Relaxed point defects in SnGe2Si2 (C2/m)

Each is one defect in a periodic cell, named by the atoms that it adds and removes. Nearby atoms may have rearranged, and its site needn't be the most stable one. Unless it was free, the lattice is the bulk crystal's, which may come from another functional.

One Sn vacancy (Ge20Si20Sn9, charge -2), loosely relaxed in r2SCAN+rVV10:
49
Lattice="-4.8579 0 8.6583 -6.6926 10.0965 -0.0007 -6.6926 -10.0965 -0.0007" pbc="T T T"
Sn -2.992 -3.674 0.835
Sn -9.719 -2.114 0.814
Sn -9.689 2.115 0.811
Sn -3.002 3.703 0.829
Ge -7.132 -2.011 1.138
Ge -0.901 -0.019 1.136
Ge -7.102 2.003 1.136
Ge -7.116 -6.109 1.178
Ge -7.095 6.1 1.174
Si -6.657 -4.036 2.415
Si -13.344 -1.935 2.397
Si -6.55 -0.015 2.408
Si -13.371 1.932 2.41
Si -6.639 4.023 2.408
Ge -4.111 -0.005 2.735
Ge -11.009 -6.109 3.095
Ge -11.024 -2.012 3.092
Ge -11.027 2.019 3.071
Ge -11.018 6.102 3.092
Si -10.329 -8.169 4.219
Si -10.299 -4.053 4.241
Si -10.288 0.007 4.247
Si -10.306 4.053 4.229
Si -10.336 8.152 4.217
Si -7.952 -8.069 4.41
Si -7.921 -4.016 4.425
Si -7.886 0.021 4.351
Si -7.911 4.026 4.42
Si -7.946 8.071 4.394
Ge -7.22 -6.056 5.587
Ge -7.223 -1.971 5.599
Ge -13.959 -0.006 5.575
Ge -7.221 1.998 5.61
Ge -7.212 6.064 5.576
Si -11.56 -4.035 6.245
Si -4.885 -1.962 6.227
Si -11.636 0.012 6.218
Si -4.874 1.981 6.225
Si -11.579 4.04 6.234
Ge -11.1 -6.07 7.503
Ge -11.059 -1.977 7.503
Ge -11.056 2.006 7.488
Ge -11.133 6.075 7.486
Ge -4.498 0.002 7.605
Sn -8.545 5.838 7.838
Sn -8.519 -5.832 7.857
Sn -8.481 -1.447 7.89
Sn -15.282 0.003 7.852
Sn -8.471 1.438 7.91

One Sn vacancy (Ge20Si20Sn9, charge -4), relaxed in r2SCAN+rVV10:
49
Lattice="-4.8579 0 8.6583 -6.6926 10.0965 -0.0007 -6.6926 -10.0965 -0.0007" pbc="T T T"
Sn -3 -3.799 0.797
Sn -9.687 -2.141 0.793
Sn -9.688 2.053 0.819
Sn -9.673 -6.349 0.886
Ge -0.781 0.056 1.104
Ge -7.084 2.019 1.103
Ge -7.082 -6.048 1.173
Ge -7.109 -1.988 1.158
Ge -7.105 6.063 1.175
Si -6.616 -4.039 2.388
Si -13.382 -1.944 2.369
Si -6.596 0.035 2.443
Si -13.354 1.985 2.409
Si -6.65 4 2.462
Ge -4.171 0.082 2.746
Ge -11.038 -1.998 3.05
Ge -11.009 -6.027 3.12
Ge -11.02 2.02 3.086
Ge -10.989 6.109 3.095
Si -10.336 -8.113 4.224
Si -3.617 -1.9 4.187
Si -10.278 -0.008 4.242
Si -10.312 -4.014 4.278
Si -10.296 4.049 4.253
Si -7.952 -8.071 4.406
Si -7.917 -4.063 4.372
Si -7.894 0.035 4.425
Si -7.935 8.069 4.397
Si -7.921 3.92 4.465
Ge -7.221 -2.05 5.531
Ge -7.194 -6.082 5.6
Ge -13.905 -0.001 5.566
Ge -7.247 6.009 5.555
Ge -7.366 1.936 5.901
Si -4.888 -1.978 6.189
Si -11.57 0.032 6.239
Si -4.943 1.987 6.205
Si -11.619 -4.037 6.259
Si -11.543 3.964 6.28
Ge -11.123 -6.086 7.491
Ge -11.151 -2.03 7.477
Ge -4.459 0.005 7.548
Ge -10.768 1.961 7.546
Ge -11.128 6.054 7.473
Sn -8.561 -1.719 7.761
Sn -15.241 -0.031 7.832
Sn -8.545 -5.932 7.858
Sn -8.542 5.827 7.853
Sn -8.204 1.016 8.645

One Sn vacancy (Ge20Si20Sn9, charge -3, atomic moments summing to 0.5 μB), loosely relaxed in r2SCAN+rVV10:
49
Lattice="-4.8579 0 8.6583 -6.6926 10.0965 -0.0007 -6.6926 -10.0965 -0.0007" pbc="T T T"
Sn -2.999 -3.688 0.82
Sn -9.699 -2.08 0.813
Sn -9.688 2.109 0.809
Sn -3.012 3.792 0.845
Ge -7.114 -2.001 1.146
Ge -0.931 0.025 1.138
Ge -7.091 2.006 1.117
Ge -7.113 -6.089 1.172
Ge -7.103 6.098 1.173
Si -6.642 -4.046 2.394
Si -13.358 -1.92 2.383
Si -6.54 0.004 2.413
Si -13.378 1.952 2.413
Si -6.646 4.015 2.42
Ge -4.09 0.029 2.699
Ge -11.012 -6.073 3.108
Ge -11.031 -2.008 3.079
Ge -11.032 2.019 3.069
Ge -11.01 6.116 3.092
Si -10.324 -8.15 4.207
Si -3.634 -1.915 4.208
Si -10.288 0.002 4.245
Si -10.309 4.053 4.226
Si -10.306 -4.041 4.26
Si -7.951 -8.062 4.418
Si -7.918 -4.044 4.391
Si -7.889 0.023 4.358
Si -7.924 3.991 4.424
Si -7.942 8.074 4.393
Ge -7.222 -2.012 5.544
Ge -7.206 -6.062 5.604
Ge -13.949 0.001 5.578
Ge -7.232 6.046 5.561
Ge -7.272 1.979 5.682
Si -4.895 -1.965 6.208
Si -11.617 0.017 6.226
Si -4.897 1.981 6.2
Si -11.555 4.018 6.249
Si -11.597 -4.042 6.251
Ge -11.108 -6.082 7.494
Ge -11.119 -2.012 7.486
Ge -10.941 1.989 7.503
Ge -11.134 6.077 7.48
Ge -4.523 0.006 7.594
Sn -8.537 -1.556 7.795
Sn -15.297 0.013 7.844
Sn -8.544 5.898 7.841
Sn -8.527 -5.841 7.867
Sn -8.348 1.34 8.112

One Ge vacancy (Ge19Si20Sn10, charge -2), loosely relaxed in r2SCAN+rVV10:
49
Lattice="-4.8579 0 8.6583 -6.6926 10.0965 -0.0007 -6.6926 -10.0965 -0.0007" pbc="T T T"
Sn -9.641 -5.833 0.799
Sn -9.698 -1.438 0.771
Sn -2.899 0.002 0.798
Sn -9.692 1.456 0.8
Sn -9.671 5.832 0.785
Ge -13.698 0.001 1.125
Ge -7.092 6.076 1.147
Ge -7.06 -6.083 1.166
Ge -7.122 -2.018 1.176
Ge -7.116 1.981 1.162
Si -6.609 -4.054 2.422
Si -6.542 -0.016 2.435
Si -6.627 4.045 2.404
Si -13.318 -1.991 2.453
Si -13.308 1.973 2.459
Ge -10.97 6.04 3.045
Ge -10.975 -6.042 3.051
Ge -10.968 -1.992 3.057
Ge -4.223 0.011 3.077
Ge -10.967 1.975 3.071
Si -10.249 -8.04 4.226
Si -10.278 -4.023 4.233
Si -10.265 4.022 4.229
Si -10.241 8.047 4.209
Si -10.301 -0.016 4.315
Si -7.889 -4.061 4.421
Si -14.562 -1.947 4.44
Si -7.897 -0.005 4.398
Si -14.557 1.966 4.449
Si -7.896 4.061 4.405
Ge -7.169 -6.095 5.576
Ge -7.179 -2.027 5.57
Ge -7.186 2.023 5.551
Ge -7.179 6.104 5.567
Ge -14.086 0.003 5.901
Si -11.548 -4.003 6.247
Si -4.835 -2.024 6.182
Si -4.868 2.03 6.199
Si -11.525 4.023 6.242
Si -11.645 0.012 6.255
Ge -11.089 -6.065 7.479
Ge -11.085 -1.997 7.524
Sn -17.148 0.026 7.498
Ge -11.064 2.002 7.519
Ge -11.059 6.082 7.475
Sn -15.176 -3.691 7.828
Sn -8.495 -2.109 7.839
Sn -8.476 2.115 7.833
Sn -15.195 3.665 7.827

One Ge vacancy (Ge19Si20Sn10, charge -4), loosely relaxed in r2SCAN+rVV10:
49
Lattice="-4.8579 0 8.6583 -6.6926 10.0965 -0.0007 -6.6926 -10.0965 -0.0007" pbc="T T T"
Sn -9.959 -1.33 0.492
Sn -9.728 5.818 0.82
Sn -9.714 -5.938 0.863
Sn -2.967 -0.045 0.851
Sn -9.69 1.56 0.982
Ge -13.739 0.003 1.099
Ge -7.122 -6.067 1.213
Ge -7.362 -1.971 1.179
Ge -7.103 2.044 1.212
Ge -7.153 6.096 1.191
Si -6.73 -4.002 2.436
Si -6.651 4.059 2.426
Si -13.352 -1.977 2.492
Si -6.649 -0.006 2.461
Si -13.367 1.987 2.489
Ge -10.965 -1.964 2.984
Ge -11.04 -6.014 3.14
Ge -4.316 0.007 3.111
Ge -11.081 6.059 3.066
Ge -11.056 2.043 3.189
Si -10.343 -8.046 4.284
Si -10.333 -3.956 4.274
Si -10.355 -0.014 4.332
Si -10.353 4.064 4.318
Si -10.331 8.047 4.25
Si -7.98 -8.097 4.441
Si -7.968 0.011 4.437
Si -7.959 4.021 4.415
Si -7.976 8.047 4.443
Si -7.952 -4.025 4.476
Ge -7.269 -6.087 5.612
Ge -7.224 -1.997 5.621
Ge -7.233 2.005 5.622
Ge -7.262 6.017 5.589
Sn -14.27 -0.049 6.113
Si -11.618 -4.001 6.257
Si -4.873 -1.959 6.271
Si -11.633 0.002 6.313
Si -4.899 1.934 6.308
Si -11.631 4.053 6.304
Ge -11.154 -6.08 7.517
Ge -17.32 -0.032 7.537
Ge -11.171 6.076 7.513
Ge -11.15 -2.012 7.587
Ge -11.12 2.021 7.561
Sn -8.575 6.237 7.845
Sn -8.554 -2.137 7.881
Sn -8.551 2.059 7.899
Sn -15.265 3.653 7.902

One Ge vacancy (Ge19Si20Sn10, charge -1, atomic moments summing to 0.5 μB), relaxed in r2SCAN+rVV10:
49
Lattice="-4.8579 0 8.6583 -6.6926 10.0965 -0.0007 -6.6926 -10.0965 -0.0007" pbc="T T T"
Sn -9.645 -5.837 0.794
Sn -9.702 -1.445 0.792
Sn -2.876 0.004 0.774
Sn -9.691 1.458 0.813
Sn -9.664 5.816 0.785
Ge -13.65 -0.003 1.129
Ge -7.092 6.073 1.147
Ge -7.067 -6.082 1.156
Ge -7.117 -2.013 1.18
Ge -7.111 1.99 1.176
Si -6.617 -4.057 2.418
Si -13.298 -2 2.448
Si -6.554 -0.012 2.438
Si -13.291 1.983 2.447
Si -6.628 4.054 2.418
Ge -10.973 -6.029 3.041
Ge -10.976 6.025 3.031
Ge -10.961 -1.994 3.075
Ge -4.207 0.008 3.057
Ge -10.96 1.983 3.087
Si -10.251 -8.028 4.199
Si -10.264 -4.02 4.239
Si -10.259 4.026 4.239
Si -10.243 8.03 4.177
Si -10.349 -0.011 4.344
Si -7.873 -8.112 4.427
Si -7.876 -4.058 4.428
Si -14.568 -1.959 4.426
Si -7.911 -0.003 4.419
Si -7.885 4.066 4.423
Ge -13.861 -3.987 5.578
Ge -7.176 -2.014 5.58
Ge -7.185 2.016 5.561
Ge -13.86 4.002 5.576
Ge -14.157 0.016 5.862
Si -11.536 -4 6.247
Si -4.846 2.061 6.183
Si -11.527 4.018 6.243
Si -11.506 8.035 6.164
Si -11.694 0.01 6.31
Sn -17.183 0.011 7.444
Ge -11.079 -6.052 7.481
Ge -11.084 -1.997 7.537
Ge -11.082 2.005 7.533
Ge -11.052 6.064 7.484
Sn -15.174 -3.693 7.832
Sn -8.486 -2.119 7.845
Sn -8.484 2.115 7.83
Sn -15.192 3.661 7.824

One Ge vacancy (Ge19Si20Sn10, charge -3, atomic moments summing to 0.5 μB), loosely relaxed in r2SCAN+rVV10:
49
Lattice="-4.8579 0 8.6583 -6.6926 10.0965 -0.0007 -6.6926 -10.0965 -0.0007" pbc="T T T"
Sn -9.91 -1.33 0.571
Sn -2.979 -0.019 0.844
Sn -9.73 5.833 0.834
Sn -9.71 -5.882 0.872
Sn -9.73 1.568 0.915
Ge -13.76 -0.006 1.105
Ge -7.122 -6.07 1.206
Ge -7.316 -1.985 1.186
Ge -7.142 2.012 1.21
Ge -7.153 6.078 1.187
Si -6.719 -4.016 2.442
Si -6.677 4.047 2.44
Si -13.368 -1.99 2.48
Si -6.635 -0.017 2.466
Si -13.37 1.976 2.473
Ge -10.994 -1.979 3.009
Ge -11.052 -6.031 3.133
Ge -4.308 0.001 3.115
Ge -11.077 6.051 3.08
Ge -11.049 2.014 3.16
Si -10.34 -8.051 4.284
Si -10.346 -3.982 4.27
Si -10.358 -0.022 4.329
Si -10.353 4.043 4.305
Si -10.331 8.041 4.257
Si -7.97 -8.081 4.44
Si -7.966 0.001 4.44
Si -7.964 4.018 4.432
Si -7.971 8.055 4.441
Si -7.959 -4.027 4.468
Ge -7.261 -6.073 5.602
Ge -7.229 -2.005 5.622
Ge -7.232 1.998 5.614
Ge -7.259 6.035 5.588
Sn -14.237 -0.028 6.093
Si -11.622 -4.009 6.267
Si -4.882 -1.956 6.275
Si -11.612 0.001 6.319
Si -4.903 1.929 6.303
Si -11.625 4.043 6.3
Ge -11.165 -6.089 7.512
Ge -11.156 6.083 7.514
Ge -11.142 -2.02 7.586
Ge -17.352 -0.021 7.559
Ge -11.108 2.019 7.567
Sn -15.259 -3.795 7.85
Sn -8.553 -2.128 7.889
Sn -8.533 2.101 7.894
Sn -15.271 3.69 7.871

One Si vacancy (Ge20Si19Sn10, charge -2), loosely relaxed in r2SCAN+rVV10:
49
Lattice="-4.8579 0 8.6583 -6.6926 10.0965 -0.0007 -6.6926 -10.0965 -0.0007" pbc="T T T"
Sn -9.729 -6.061 0.829
Sn -9.715 6.123 0.804
Sn -9.536 -1.97 0.918
Sn -3.068 0.055 0.882
Sn -9.484 1.991 0.889
Ge -7.138 -6.062 1.136
Ge -13.843 -0.012 1.155
Ge -7.121 6.008 1.152
Ge -6.935 -1.778 1.334
Ge -6.907 1.498 1.507
Si -6.655 -3.996 2.376
Si -13.327 -2.042 2.399
Si -13.328 2.016 2.408
Si -6.708 3.92 2.366
Ge -4.652 -0.027 2.977
Ge -11.068 -6.073 3.081
Ge -10.999 -1.983 3.093
Ge -10.981 2.003 3.062
Ge -11.016 6.06 3.085
Si -7.871 0.035 4.041
Si -10.313 -4.026 4.245
Si -3.676 1.971 4.193
Si -10.332 8.138 4.192
Si -10.283 0.028 4.32
Si -10.307 4.038 4.252
Si -7.951 -8.09 4.383
Si -7.918 -4.036 4.382
Si -7.914 4.035 4.4
Si -7.935 8.09 4.38
Ge -7.249 -1.912 5.449
Ge -7.249 1.967 5.512
Ge -7.233 -6.046 5.574
Ge -13.946 0.001 5.592
Ge -7.204 6.082 5.577
Si -4.92 -1.993 6.189
Si -4.923 2.028 6.204
Si -11.574 4.019 6.243
Si -11.563 -4.017 6.251
Si -11.612 0.039 6.266
Ge -11.102 -6.059 7.495
Ge -4.47 0.021 7.504
Ge -11.133 6.101 7.485
Ge -11.142 -1.973 7.568
Sn -8.525 -1.944 7.735
Ge -11.235 2.048 7.661
Sn -8.603 2.007 7.743
Sn -8.523 6.106 7.831
Sn -8.51 -6.109 7.862
Sn -15.258 -0.015 7.865

One Si vacancy (Ge20Si19Sn10, charge -4), loosely relaxed in r2SCAN+rVV10:
49
Lattice="-4.8579 0 8.6583 -6.6926 10.0965 -0.0007 -6.6926 -10.0965 -0.0007" pbc="T T T"
Sn -9.726 -6.115 0.786
Sn -9.714 6.098 0.795
Sn -9.515 -1.967 0.896
Sn -9.497 1.985 0.855
Sn -3.16 -0.003 0.952
Ge -7.137 -6.057 1.168
Ge -13.917 -0.013 1.167
Ge -7.118 6.008 1.163
Ge -6.897 -1.724 1.303
Ge -6.912 1.557 1.47
Si -6.668 -3.983 2.346
Si -13.322 -2.041 2.409
Si -13.328 2.001 2.41
Si -6.663 3.922 2.378
Ge -10.99 2.002 3.045
Ge -11.024 -6.075 3.076
Ge -10.996 -1.984 3.084
Ge -4.707 0.07 3.124
Ge -11.034 6.095 3.079
Si -7.879 0.052 4.046
Si -10.278 -8.103 4.244
Si -10.3 -4.052 4.209
Si -10.305 4.041 4.221
Si -10.323 8.162 4.199
Si -10.293 0.015 4.313
Si -7.906 -8.042 4.42
Si -7.91 -4.013 4.374
Si -7.919 4.043 4.392
Si -7.943 8.08 4.392
Ge -7.252 -1.91 5.453
Ge -7.234 1.956 5.481
Ge -7.181 -6.02 5.573
Ge -13.959 0.001 5.599
Ge -7.226 6.055 5.58
Si -11.581 -4.039 6.201
Si -4.929 -1.997 6.194
Si -4.915 2.043 6.211
Si -11.544 4.034 6.241
Si -11.636 0.016 6.256
Ge -11.12 -6.06 7.505
Ge -11.18 -2.039 7.521
Ge -4.501 0.01 7.51
Ge -11.1 6.091 7.492
Ge -11.197 2.022 7.619
Sn -8.563 -1.964 7.749
Sn -8.564 1.945 7.748
Sn -8.514 -6.116 7.842
Sn -15.294 -0.005 7.872
Sn -8.503 6.128 7.88

One Si vacancy (Ge20Si19Sn10, charge -1, atomic moments summing to 0.5 μB), loosely relaxed in r2SCAN+rVV10:
49
Lattice="-4.8579 0 8.6583 -6.6926 10.0965 -0.0007 -6.6926 -10.0965 -0.0007" pbc="T T T"
Sn -9.724 -6.052 0.839
Sn -9.718 6.107 0.816
Sn -9.532 -1.99 0.904
Sn -3.072 0.042 0.879
Sn -9.499 2.002 0.893
Ge -7.137 -6.076 1.131
Ge -13.834 -0.003 1.152
Ge -7.125 6.046 1.154
Ge -6.934 -1.868 1.304
Ge -6.897 1.662 1.406
Si -6.642 -4.03 2.372
Si -13.329 -2.023 2.392
Si -13.331 2.013 2.402
Si -6.698 3.98 2.351
Ge -4.627 -0.049 3.001
Ge -11.075 -6.062 3.084
Ge -10.998 -1.994 3.073
Ge -10.988 2.013 3.057
Ge -11.014 6.05 3.092
Si -10.314 -4.023 4.244
Si -3.688 1.974 4.184
Si -10.325 8.12 4.193
Si -10.323 0.023 4.285
Si -7.913 0.019 4.277
Si -10.31 4.034 4.256
Si -7.958 -8.091 4.372
Si -7.92 -4.043 4.37
Si -7.916 4.052 4.377
Si -7.931 8.091 4.378
Ge -7.222 -1.98 5.502
Ge -7.223 2.024 5.53
Ge -7.247 -6.049 5.572
Ge -13.955 0.002 5.576
Ge -7.205 6.082 5.566
Si -11.574 -4.026 6.246
Si -4.893 -2 6.2
Si -4.905 2.027 6.209
Si -11.591 4.032 6.236
Si -11.624 0.031 6.263
Ge -11.103 -6.057 7.493
Ge -4.448 0.016 7.507
Ge -11.133 6.096 7.497
Ge -11.152 -1.981 7.552
Ge -11.213 2.046 7.592
Sn -8.545 -1.968 7.762
Sn -8.605 2.01 7.756
Sn -8.523 6.092 7.819
Sn -8.521 -6.104 7.862
Sn -15.229 -0.011 7.869

One interstitial Sn atom (Ge20Si20Sn11, charge +2), relaxed in r2SCAN+rVV10:
51
Lattice="-4.8579 0 8.6583 -6.6926 10.0965 -0.0007 -6.6926 -10.0965 -0.0007" pbc="T T T"
Ge -11.994 2.011 0.197
Sn -3.115 -0.029 0.845
Sn -3.108 4.011 0.782
Sn -9.679 6.035 0.813
Sn -9.708 -2.083 0.855
Sn -9.417 2.094 0.9
Ge -7.122 -2.069 1.11
Ge -6.84 1.973 1.135
Ge -7.109 5.997 1.123
Ge -7.236 -6.054 1.165
Ge -13.942 -0.104 1.25
Si -6.663 -4.063 2.392
Si -6.648 -0.091 2.405
Si -13.416 1.973 2.428
Si -6.618 4.011 2.413
Si -6.672 7.986 2.437
Ge -11.042 5.987 3.015
Ge -11.024 -6.08 3.081
Ge -11.052 -2.06 3.072
Ge -4.373 -0.052 3.128
Ge -11.049 1.982 3.079
Si -10.34 -8.103 4.218
Si -10.325 -4.078 4.21
Si -10.324 -0.059 4.207
Si -10.348 4.003 4.225
Si -10.326 7.978 4.166
Si -7.981 -8.126 4.419
Si -7.972 -4.075 4.365
Si -7.956 -0.045 4.356
Si -7.971 3.994 4.351
Si -7.967 8.016 4.392
Ge -7.234 -6.106 5.49
Ge -7.298 -2.079 5.52
Ge -13.919 -0.057 5.516
Ge -7.263 1.981 5.483
Ge -7.261 5.997 5.515
Si -4.978 -2.274 6.069
Si -4.976 2.09 6.149
Si -11.647 -3.983 6.15
Si -11.614 -0.037 6.179
Si -11.634 3.977 6.215
Sn -4.527 -0.161 7.425
Ge -11.111 1.96 7.412
Ge -11.227 -5.974 7.455
Ge -11.152 -2.036 7.459
Ge -11.143 5.951 7.476
Sn -8.549 -6.006 7.725
Sn -8.54 1.969 7.748
Sn -8.578 -2.06 7.787
Sn -15.1 -0.024 7.831
Sn -8.57 6.054 7.753

One interstitial Sn atom (Ge20Si20Sn11, charge -2), relaxed in r2SCAN+rVV10:
51
Lattice="-4.8579 0 8.6583 -6.6926 10.0965 -0.0007 -6.6926 -10.0965 -0.0007" pbc="T T T"
Sn -9.712 5.855 0.748
Sn -9.759 -5.833 0.839
Sn -3.04 0.081 0.917
Sn -9.569 -1.346 1.008
Ge -7.157 -6.08 1.132
Sn -9.641 1.535 1.117
Ge -7.136 6.021 1.108
Ge -7.087 -2.042 1.207
Ge -13.72 0.031 1.204
Ge -7.069 1.965 1.194
Si -13.286 -2.068 2.335
Si -6.703 -4.107 2.42
Si -6.688 4.008 2.394
Si -6.604 -0.04 2.492
Si -13.377 2.024 2.496
Ge -11.051 6.003 2.987
Ge -11.009 -2.008 3.091
Ge -4.392 3.998 3.099
Ge -4.345 -0.029 3.214
Ge -11.057 2.033 3.227
Si -10.393 -4.07 4.221
Si -10.294 7.963 4.162
Si -10.326 -8.103 4.321
Si -8.063 -4.18 4.332
Si -10.355 4.071 4.281
Si -8 4.084 4.344
Si -7.902 8.048 4.256
Si -10.371 -0.019 4.359
Si -7.974 -0.003 4.414
Si -7.973 -8.128 4.458
Ge -7.365 -2.19 5.453
Ge -7.229 2.104 5.521
Ge -7.218 6.062 5.453
Ge -7.284 -6.124 5.577
Ge -13.943 -0.098 5.553
Si -4.977 -2.303 6.043
Si -11.637 -3.945 6.217
Si -11.675 3.956 6.226
Si -11.56 -7.989 6.302
Si -11.663 -0.048 6.314
Sn -15.802 -0.995 7.191
Sn -5.818 -0.199 7.204
Ge -11.097 -5.943 7.475
Ge -11.185 1.974 7.515
Ge -11.22 5.909 7.454
Ge -11.112 -2.015 7.557
Sn -8.636 6.269 7.661
Sn -8.51 -2.063 7.836
Sn -8.595 2.164 7.799
Sn -15.199 3.646 7.861
Ge -16.791 1.179 8.258

One interstitial Sn atom (Ge20Si20Sn11, charge -4), loosely relaxed in r2SCAN+rVV10:
51
Lattice="-4.8579 0 8.6583 -6.6926 10.0965 -0.0007 -6.6926 -10.0965 -0.0007" pbc="T T T"
Sn -3.255 2.229 0.792
Sn -9.688 6.006 0.823
Sn -9.748 -2.208 0.877
Sn -9.263 1.815 0.975
Sn -2.908 -0.42 1.133
Ge -5.926 2.144 1.146
Ge -7.139 -1.864 1.224
Ge -7.065 6.162 1.162
Ge -7.058 -5.889 1.255
Sn -9.531 -5.029 1.251
Ge -13.756 0.024 1.257
Si -6.529 0.122 2.391
Si -6.487 4.154 2.356
Si -6.678 -7.985 2.469
Si -6.515 -3.873 2.477
Si -13.221 -1.966 2.509
Ge -11.037 2.134 3.023
Ge -10.931 -1.819 3.218
Ge -10.929 6.141 3.164
Ge -10.984 -5.78 3.316
Ge -4.308 -0.055 3.299
Si -7.868 4.135 4.206
Si -10.295 -7.967 4.267
Si -7.884 0.154 4.292
Si -10.318 4.061 4.318
Si -7.964 -7.978 4.422
Si -7.918 -3.875 4.429
Si -10.299 0.226 4.358
Si -10.25 8.085 4.422
Si -10.274 -3.791 4.46
Si -7.896 8.142 4.451
Ge -7.054 2.161 5.284
Ge -7.189 6.086 5.533
Ge -7.369 -5.935 5.599
Ge -7.192 -1.853 5.555
Ge -13.972 0.067 5.6
Si -11.767 4.125 6.227
Si -11.603 -7.947 6.267
Si -4.896 -1.939 6.329
Si -11.668 0.208 6.272
Si -11.627 -3.881 6.367
Sn -9.136 2.182 6.878
Sn -8.758 5.028 7.355
Ge -11.129 6.109 7.512
Ge -11.154 -5.95 7.584
Ge -11.224 -1.828 7.566
Ge -4.477 0.106 7.563
Ge -11.987 2.16 7.639
Sn -8.618 -2.02 7.765
Sn -15.277 -0.034 7.873
Sn -15.263 3.771 7.942

One interstitial Sn atom (Ge20Si20Sn11, charge +1, atomic moments summing to 0.4 μB), loosely relaxed in r2SCAN+rVV10:
51
Lattice="-4.8579 0 8.6583 -6.6926 10.0965 -0.0007 -6.6926 -10.0965 -0.0007" pbc="T T T"
Ge -11.915 1.97 0.064
Sn -9.799 -6.07 0.787
Sn -9.703 -2.026 0.839
Sn -9.669 6.029 0.829
Sn -3.108 -0.013 0.859
Sn -9.439 2.095 0.977
Ge -7.227 -6.06 1.144
Ge -7.115 -2.072 1.118
Ge -6.862 1.964 1.124
Ge -7.097 6.006 1.141
Ge -13.928 -0.088 1.252
Si -6.678 -4.077 2.393
Si -6.648 -0.092 2.408
Si -13.346 1.987 2.376
Si -6.632 3.999 2.415
Si -6.669 7.996 2.438
Ge -11.05 5.983 3.028
Ge -11.035 -6.097 3.084
Ge -11.047 -2.043 3.067
Ge -4.378 -0.047 3.143
Ge -11.018 1.99 3.119
Si -10.32 -8.107 4.24
Si -10.345 -4.078 4.193
Si -10.326 -0.057 4.24
Si -10.345 7.978 4.185
Si -10.345 4.009 4.262
Si -7.953 -8.116 4.365
Si -7.997 -4.1 4.352
Si -7.959 -0.042 4.359
Si -7.974 3.995 4.357
Si -7.976 8.016 4.386
Ge -7.24 -6.114 5.506
Ge -7.328 -2.102 5.501
Ge -13.919 -0.049 5.488
Ge -7.235 1.983 5.483
Ge -7.267 6.005 5.515
Si -11.653 -3.96 6.138
Si -5.027 -2.309 6.073
Si -11.625 -0.052 6.197
Si -4.942 2.082 6.183
Si -11.639 3.976 6.23
Ge -11.226 -5.946 7.445
Sn -4.587 -0.214 7.408
Ge -11.105 1.952 7.41
Ge -11.138 -2.036 7.469
Ge -11.147 5.94 7.489
Sn -8.553 -6.013 7.739
Sn -8.533 1.981 7.741
Sn -8.561 -2.056 7.801
Sn -15.153 -0.014 7.768
Sn -8.571 6.077 7.763

One interstitial Ge atom (Ge21Si20Sn10, charge +2), relaxed in r2SCAN+rVV10:
51
Lattice="-4.8579 0 8.6583 -6.6926 10.0965 -0.0007 -6.6926 -10.0965 -0.0007" pbc="T T T"
Ge -5.333 4.051 0.185
Sn -9.782 6.043 0.832
Sn -9.443 -6.036 0.887
Sn -9.66 -2.003 0.87
Sn -2.997 -0.04 0.891
Sn -9.784 2.002 0.855
Ge -13.795 0.005 1.147
Ge -6.862 -6.063 1.165
Ge -7.085 -2.039 1.151
Ge -7.209 1.951 1.179
Ge -7.212 6.109 1.197
Si -6.609 -4.028 2.445
Si -13.333 -1.995 2.432
Si -6.644 -0.038 2.435
Si -13.319 1.981 2.443
Si -6.701 4.021 2.437
Ge -11.027 -6.057 3.091
Ge -11.021 -2.024 3.086
Ge -4.341 0.004 3.107
Ge -11.034 2.015 3.146
Ge -11.013 6.069 3.137
Si -10.322 -8.088 4.249
Si -10.311 -0.022 4.244
Si -10.323 -4.038 4.254
Si -10.318 4.039 4.272
Si -10.301 8.086 4.25
Si -7.945 -8.077 4.397
Si -7.941 -4.044 4.394
Si -7.944 -0.004 4.399
Si -7.956 4.033 4.443
Si -7.941 8.096 4.409
Ge -7.223 -6.065 5.53
Ge -7.247 -2.027 5.544
Ge -7.215 6.06 5.528
Ge -13.947 0.001 5.567
Ge -7.23 2.006 5.555
Si -11.611 -4.028 6.242
Si -4.94 -1.929 6.184
Si -11.63 -0.07 6.189
Si -4.922 2.037 6.226
Si -11.625 4.05 6.231
Ge -11.097 -6.051 7.451
Ge -11.123 -2.034 7.503
Ge -4.445 0.026 7.497
Ge -11.201 1.936 7.476
Ge -11.197 6.162 7.483
Sn -8.527 -6.085 7.78
Sn -8.548 -2.013 7.8
Sn -15.258 -0.033 7.814
Sn -8.522 1.956 7.821
Sn -8.512 6.134 7.784

One interstitial Ge atom (Ge21Si20Sn10, charge -2), loosely relaxed in r2SCAN+rVV10:
51
Lattice="-4.8579 0 8.6583 -6.6926 10.0965 -0.0007 -6.6926 -10.0965 -0.0007" pbc="T T T"
Sn -9.7 -2.146 0.783
Sn -3.032 -3.741 0.889
Sn -9.696 2.178 0.893
Sn -2.827 0.754 1.04
Sn -9.608 -6.451 1.127
Ge -7.117 -2.011 1.128
Ge -7.029 -6.051 1.226
Ge -13.738 0.036 1.232
Ge -7.023 2.078 1.156
Ge -7.12 6.095 1.157
Si -6.581 0.006 2.341
Si -6.65 -4.009 2.432
Si -13.354 -2.027 2.453
Si -13.254 2.038 2.518
Si -6.668 4.073 2.488
Ge -11.013 -2.003 3.044
Ge -4.296 0.068 3.098
Ge -11.042 -5.991 3.237
Ge -10.979 2.052 3.202
Ge -11.049 6.072 3.157
Si -10.267 -0.032 4.223
Si -10.322 -3.961 4.305
Si -7.869 0.026 4.281
Si -10.35 8.117 4.257
Si -10.347 -8.04 4.369
Si -7.955 -8.027 4.431
Si -7.956 -3.962 4.388
Si -10.302 4.049 4.377
Si -8.012 8.031 4.384
Si -7.941 4.045 4.473
Ge -7.186 -1.965 5.491
Ge -14 -0.065 5.499
Ge -7.196 -5.959 5.56
Ge -7.195 1.984 5.561
Ge -7.256 6.057 5.601
Si -11.638 -0.087 6.136
Si -11.647 -4.034 6.252
Si -4.909 -1.889 6.255
Si -4.924 2.039 6.341
Si -11.555 4.044 6.369
Sn -9.039 1.088 7.208
Ge -12.448 1.867 7.264
Ge -11.15 -6.022 7.541
Ge -11.206 -2.056 7.468
Ge -11.101 6.159 7.479
Ge -4.38 0.057 7.58
Sn -8.615 -1.737 7.7
Sn -8.562 -5.825 7.819
Sn -15.162 0.032 7.853
Sn -8.498 5.738 7.883
Ge -10.091 3.199 8.283
